Relaxed surfaces of Ca3TeO6 (R-3)

Miller indices refer to the conventional cell with roughly a = 9.4 Å, c = 11.0 Å. A slab's termination, or an adsorbate's site, needn't be the most stable one. Unless it was free, the lattice is the bulk crystal's, which may come from another functional.

A (10-11) slab (24 Ca, 48 O and 8 Te atoms), relaxed in r2SCAN:
80
Lattice="9.1339 0 0 0 9.3829 0 0 0 28.1048" pbc="T T F"
O 2.421 8.031 7.494
Te 3.954 0.023 7.552
O 5.341 1.599 7.88
O 2.672 1.305 8.036
Ca 3.843 3.19 8.088
Ca 0.308 7.963 8.232
O 8.778 0.594 8.931
Ca 7.192 2.259 9.019
O 4.33 5.194 9
O 8.763 4.15 9.177
O 0.34 5.482 9.195
Ca 2.948 6.906 9.325
O 4.303 8.773 9.337
O 7.8 7.862 10.221
O 3.273 3.137 10.332
Ca 2.793 0.917 10.436
Ca 7.492 5.609 10.41
O 1.325 8.375 10.365
O 6.012 3.684 10.481
Te 8.808 0.033 10.762
Te 4.378 4.641 10.852
O 7.159 0.968 11.032
Ca 1.098 3.901 10.975
O 2.739 5.602 11.211
Ca 5.722 8.493 11.151
O 0.745 1.559 11.282
O 5.393 6.224 11.315
O 4.206 0.59 12.196
O 8.799 5.312 12.223
Ca 6.011 2.327 12.413
Ca 1.387 7.035 12.387
O 8.94 8.815 12.588
O 4.494 4.075 12.681
Ca 0.498 1.47 13.641
O 7.781 3.085 13.625
O 1.24 3.697 13.637
O 3.191 7.758 13.614
O 5.787 8.379 13.617
Ca 5.066 6.138 13.668
Te 4.171 9.381 14.045
Te 8.773 4.694 14.059
Ca 7.878 7.936 14.437
O 2.57 0.995 14.467
O 5.163 1.606 14.479
Ca 3.312 3.222 14.464
O 7.157 5.695 14.487
O 0.619 6.316 14.491
O 8.449 0.616 15.423
O 4.003 5.26 15.517
Ca 6.933 2.365 15.692
Ca 2.423 7.039 15.718
O 8.737 4.102 15.908
O 4.145 8.763 15.881
O 3.065 3.133 16.823
O 7.551 7.851 16.79
O 1.071 8.472 16.894
Ca 7.222 5.581 16.954
Ca 2.712 0.79 17.13
O 5.785 3.724 17.073
Te 8.566 0.05 17.252
Te 4.136 4.659 17.343
O 6.932 1.007 17.624
Ca 1.017 3.774 17.669
O 2.485 5.699 17.74
Ca 5.451 8.465 17.695
O 0.537 1.554 17.773
O 5.144 6.212 17.884
O 8.641 5.302 18.768
Ca 0.862 7.169 18.779
O 4.181 0.541 18.928
O 3.47 8.592 18.91
Ca 5.752 2.433 19.086
O 8.614 8.881 19.104
O 4.165 4.097 19.174
Ca 3.502 6.111 19.873
Ca 9.1 1.501 20.016
O 1.138 3.386 20.069
O 7.603 3.093 20.224
Te 8.99 4.668 20.553
O 1.389 6.044 20.61

A (11-20) slab (30 Ca, 60 O and 10 Te atoms), relaxed in r2SCAN with the first 40 atoms held:
100
Lattice="6.5473 0 0 -0.3521 9.1271 0 0 0 38.4004" pbc="T T F"
Ca 5.858 7.692 14.631
O 0.189 2.925 14.686
O 3.388 7.54 14.744
Ca 2.66 5.418 15.177
O 3.67 1.002 15.346
O 0.295 5.635 15.269
Ca 1.552 1.726 16.089
Ca 4.819 2.837 16.073
O 2.702 3.562 16.816
O 5.724 8.055 16.893
Ca 3.359 8.273 16.985
O 2.631 6.151 17.418
O 6.183 1.639 17.476
Ca 0.161 5.999 17.531
O 1.833 0.147 17.844
O 4.939 4.584 17.825
Te 0 0 18.427
Te 3.098 4.564 18.427
O 1.256 4.543 19.029
O 4.362 8.98 19.01
Ca 6.034 3.128 19.323
O 3.564 2.976 19.435
O 0.013 7.488 19.377
Ca 2.836 0.855 19.868
O 0.471 1.072 19.961
O 3.494 5.565 20.037
Ca 1.376 6.29 20.781
Ca 4.643 7.401 20.764
O 2.526 8.126 21.507
O 5.9 3.492 21.584
Ca 3.535 3.709 21.677
O 2.807 1.587 22.109
Ca 0.337 1.435 22.222
O 6.006 6.203 22.167
O 5.115 0.02 22.516
O 1.657 4.71 22.535
Te 3.274 0 23.118
Te -0.176 4.564 23.118
O 4.538 4.417 23.701
O 1.08 9.107 23.72
O 5.696 7.891 7.483
Ca 3.445 8.106 7.69
O 2.636 5.961 7.899
O 6.165 1.502 8.077
Ca 0.214 6.031 8.122
O 4.949 4.698 8.523
O 1.56 8.967 8.498
Te -0.31 9.043 8.939
Te 3.199 4.7 9.195
O 1.33 4.468 9.552
O 4.358 8.874 9.61
Ca 6.07 2.981 9.742
O 3.574 3.007 9.988
O -0.016 7.368 9.976
Ca 2.832 0.809 10.407
O 0.502 0.96 10.559
O 3.463 5.655 10.769
Ca 4.695 7.493 11.41
Ca 1.333 6.339 11.457
O 2.531 8.133 12.125
O 5.914 3.504 12.156
Ca 3.559 3.676 12.326
O 2.819 1.588 12.698
Ca 0.356 1.442 12.788
O 6 6.213 12.805
O 5.125 0.039 13.145
O 1.668 4.706 13.146
Te 3.274 0.007 13.731
Te -0.173 4.555 13.725
O 4.535 4.401 14.311
O 1.077 9.118 14.326
Ca 5.859 7.691 24.016
O 0.193 2.923 24.067
O 3.387 7.533 24.133
Ca 2.657 5.412 24.587
O 3.674 0.999 24.732
O 0.296 5.637 24.658
Ca 4.812 2.842 25.447
Ca 1.566 1.736 25.466
O 2.681 3.562 26.247
O 5.741 8.061 26.275
Ca 3.349 8.268 26.375
O 6.214 1.68 26.824
Ca 0.155 5.976 26.923
O 2.598 6.136 26.854
O 1.846 0.16 27.246
O 4.966 4.548 27.168
Te 0.003 0.038 27.794
Te 3.141 4.541 27.871
O 4.346 9.057 28.327
O 1.283 4.552 28.554
Ca 6.001 3.071 28.672
O 3.644 2.978 28.848
O -0.017 7.492 28.763
Ca 2.75 0.917 29.318
O 0.406 1.087 29.344
O 3.661 5.682 29.341
Ca 1.649 6.544 29.9
Ca 4.592 7.59 30.029
O 2.672 8.259 30.616

A (01-12) slab (30 Ca, 60 O and 10 Te atoms), relaxed in r2SCAN with the first 36 atoms held:
100
Lattice="6.5473 0 0 0 9.3829 0 0 0 36.7267" pbc="T T F"
O 1.305 5.275 13.947
Ca 2.308 3.25 14.654
O 3.142 7.772 14.801
O 6.49 3.158 14.871
Ca 6.357 0.896 15.235
O 2.279 1.009 15.387
O 5.654 5.642 15.439
Ca 1.024 7.029 15.526
Ca 4.291 7.045 16.637
O 6.208 8.432 16.724
O 3.036 3.683 16.776
Ca 5.506 3.795 16.928
O 5.372 1.534 17.292
O 2.174 6.302 17.362
Ca 3.007 1.442 17.509
O 4.01 8.8 18.216
O 0.728 4.09 18.343
Te 5.843 0 18.363
Te 2.57 4.691 18.363
O 4.411 5.293 18.384
O 1.129 0.583 18.51
Ca 2.132 7.941 19.218
O 2.965 3.081 19.365
O 6.314 7.849 19.435
Ca 6.181 5.587 19.798
O 5.478 0.951 20.002
O 2.103 5.7 19.95
Ca 0.848 2.338 20.09
Ca 4.115 2.354 21.201
O 6.032 3.741 21.288
O 2.86 8.374 21.34
Ca 5.33 8.487 21.492
O 1.998 1.611 21.925
O 5.196 6.225 21.855
Ca 2.831 6.133 22.072
O 3.834 4.108 22.78
O 6.465 8.367 7.634
O 3.506 3.691 7.65
Ca 4.691 7.061 7.807
Ca 5.856 3.656 7.948
O 5.618 1.569 8.187
O 2.62 6.315 8.267
Ca 3.332 1.538 8.46
O 4.268 8.851 9.095
Te 6.173 0.021 9.163
O 1.113 4.073 9.174
Te 2.961 4.7 9.207
O 1.461 0.626 9.334
O 4.875 5.262 9.256
Ca 2.4 7.954 10.054
O 3.334 3.08 10.237
O 0.066 7.862 10.305
Ca 0.055 5.598 10.705
O 5.826 0.963 10.844
O 2.49 5.677 10.823
Ca 1.196 2.322 10.978
Ca 4.475 2.348 12.079
O 6.391 3.739 12.156
O 3.191 8.376 12.197
Ca 5.668 8.501 12.334
O 5.554 6.23 12.725
O 2.347 1.619 12.798
Ca 3.192 6.139 12.941
O 4.185 4.108 13.649
O 4.585 0.605 13.811
Te 6.018 4.693 13.799
O 0.894 8.782 13.775
Te 2.739 9.381 13.793
Te 2.4 0.002 22.933
Te 5.668 4.69 22.927
O 0.554 8.778 22.915
O 4.245 0.6 22.951
O 0.954 5.275 23.078
Ca 1.947 3.243 23.786
O 2.792 7.764 23.929
O 6.132 3.153 24.002
Ca 6.018 0.882 24.392
O 1.948 1.007 24.53
O 5.296 5.644 24.57
Ca 0.664 7.035 24.648
Ca 3.943 7.061 25.749
O 2.65 3.706 25.904
O 5.86 8.42 25.883
Ca 5.084 3.785 26.022
O 5.073 1.521 26.421
O 1.806 6.303 26.489
Ca 2.739 1.429 26.672
O 3.678 8.757 27.393
O 0.264 4.121 27.471
Te 2.178 4.683 27.52
O 0.871 0.532 27.632
O 4.026 5.31 27.552
Te 5.513 9.362 27.564
Ca 1.807 7.845 28.266
O 2.52 3.068 28.459
O 6.068 7.814 28.539
Ca 5.83 5.726 28.778
Ca 0.448 2.322 28.919
O 5.221 1.016 29.093
O 1.633 5.691 29.076

A (21-34) slab (48 Ca, 96 O and 16 Te atoms), relaxed in r2SCAN with the first 62 atoms held:
160
Lattice="6.5473 0 0 0.3521 20.8676 0 0 0 30.4293" pbc="T T F"
Te 2.922 8.665 12.137
Te 6.371 19.098 12.137
O 3.212 2.237 12.32
O 3.318 6.778 12.333
O 6.56 12.745 12.299
Ca 2.66 17.428 12.275
O 4.763 9.197 12.418
O 0.295 17.25 12.43
Ca 5.682 2.272 12.506
O 1.657 19.559 12.524
Ca 1.2 5.793 12.66
Ca 4.467 5.322 13.666
Ca 6.533 8.843 13.819
O 4.362 12.423 13.802
O 0.904 1.917 13.907
O 5.724 14.732 13.896
O 2.35 4.336 13.992
O 2.455 8.878 14.005
O 6.006 19.237 14.026
Ca 3.359 14.554 14.051
Te 2.746 2.45 14.189
Te 6.195 12.884 14.189
Ca 2.484 11.213 14.327
O 3.142 0.563 14.385
O 6.384 6.531 14.351
O 3.388 16.889 14.372
O 4.587 2.982 14.47
O 6.666 11.035 14.482
O 1.481 13.344 14.576
Ca 5.858 16.924 14.558
Ca 1.376 20.446 14.711
Ca 4.643 19.974 15.718
Ca 6.357 2.628 15.871
O 4.186 6.208 15.853
O 5.548 8.517 15.948
O 1.08 16.57 15.959
O 2.526 18.989 16.044
O 2.279 2.663 16.057
Ca 3.183 8.339 16.103
O 5.83 13.022 16.078
Te 6.019 6.669 16.241
Te 2.922 17.102 16.241
O 6.208 0.316 16.403
Ca 2.308 4.998 16.379
O 3.212 10.675 16.424
O 3.318 15.216 16.437
O 6.49 4.821 16.533
O 4.763 17.635 16.522
O 1.305 7.129 16.628
Ca 5.682 10.709 16.61
Ca 1.2 14.231 16.763
Ca 4.467 13.759 17.77
Ca 6.533 17.281 17.923
O 4.362 20.861 17.905
O 5.372 2.302 18
O 0.904 10.355 18.011
O 5.654 6.807 18.13
O 2.35 12.774 18.096
O 2.455 17.315 18.109
Ca 3.007 2.124 18.155
Te 5.843 0.454 18.293
Te 2.746 10.888 18.293
O 5.814 12.508 7.608
Ca 0.367 6.533 7.729
O 4.437 10.322 7.658
Ca 4.77 2.792 7.769
O 1.52 20.541 7.752
O 2.64 2.016 7.889
O 2.421 6.907 7.919
Ca 3.433 12.49 7.908
O 6.407 4.35 8.136
O 0.172 8.914 8.067
Te 6.209 10.755 8.139
O 6.376 16.862 8.08
Ca 2.634 9.023 8.212
O 1.538 11.162 8.199
O 3.578 14.669 8.207
Te 2.878 0.167 8.332
O 4.734 0.612 8.287
Ca 6.047 14.808 8.337
O 3.667 19.222 8.412
Ca 1.514 18.095 8.489
Ca 4.912 17.671 9.487
Ca 6.487 0.304 9.654
O 4.257 4.011 9.674
O 5.665 6.346 9.731
Ca 3.257 6.169 9.808
O 1.265 14.262 9.779
O 2.725 16.737 9.924
Te 6.108 4.478 10.039
O 6.041 10.787 9.997
O 2.362 0.495 10.105
Te 3.106 14.861 10.057
Ca 2.377 2.823 10.242
O 3.489 12.901 10.21
O 6.536 2.6 10.266
O 3.401 8.514 10.271
O 6.772 18.958 10.258
O 1.398 4.937 10.424
O 4.947 15.302 10.393
Ca 5.822 8.454 10.476
Ca 1.393 12.058 10.654
Ca 4.619 11.565 11.648
Ca 6.723 15.073 11.734
O 5.548 0.09 11.84
O 1.074 8.135 11.83
O 4.545 18.631 11.762
O 5.797 4.6 11.941
O 2.625 15.013 11.945
O 2.514 10.557 11.955
Ca 3.557 20.741 12.091
Ca 2.462 19.679 18.338
O 3.042 4.54 18.484
O 3.153 8.995 18.474
O 6.418 14.952 18.488
O 4.594 11.417 18.599
O 6.666 19.462 18.59
O 1.122 0.922 18.667
Ca 5.491 4.479 18.695
Ca 1.048 7.987 18.781
Ca 4.274 7.495 19.776
O 0.72 4.25 20.036
Ca 6.393 11.098 19.953
O 4.269 14.616 20.006
O 5.442 0.594 20.171
O 2.178 6.651 20.219
O 2.266 11.038 20.159
Ca 3.29 16.73 20.187
O 5.678 16.952 20.163
O 3.305 19.057 20.324
Te 2.561 4.692 20.372
O 6.174 8.765 20.432
Te 6.107 15.074 20.391
O 2.942 2.816 20.506
O 4.402 5.29 20.65
Ca 2.41 13.384 20.621
O 6.549 13.206 20.698
O 1.41 15.541 20.755
Ca 5.728 19.249 20.775
Ca 0.755 1.882 20.942
Ca 4.153 1.457 21.94
O 2 0.33 22.018
Ca 6.167 4.744 22.092
O 0.933 18.94 22.142
Te 2.789 19.385 22.097
O 2.089 4.883 22.222
O 4.129 8.39 22.23
Ca 3.034 10.529 22.217
O 5.838 2.69 22.35
Te 6.005 8.797 22.291
O 5.808 15.202 22.294
O 5.495 10.639 22.363
Ca 2.234 7.062 22.521
O 3.246 12.645 22.51
O 3.027 17.536 22.54
Ca 5.3 13.019 22.701
Ca 0.897 16.76 22.66
O 4.499 19.878 22.677
O 6.401 7.044 22.822
O 1.23 9.23 22.771
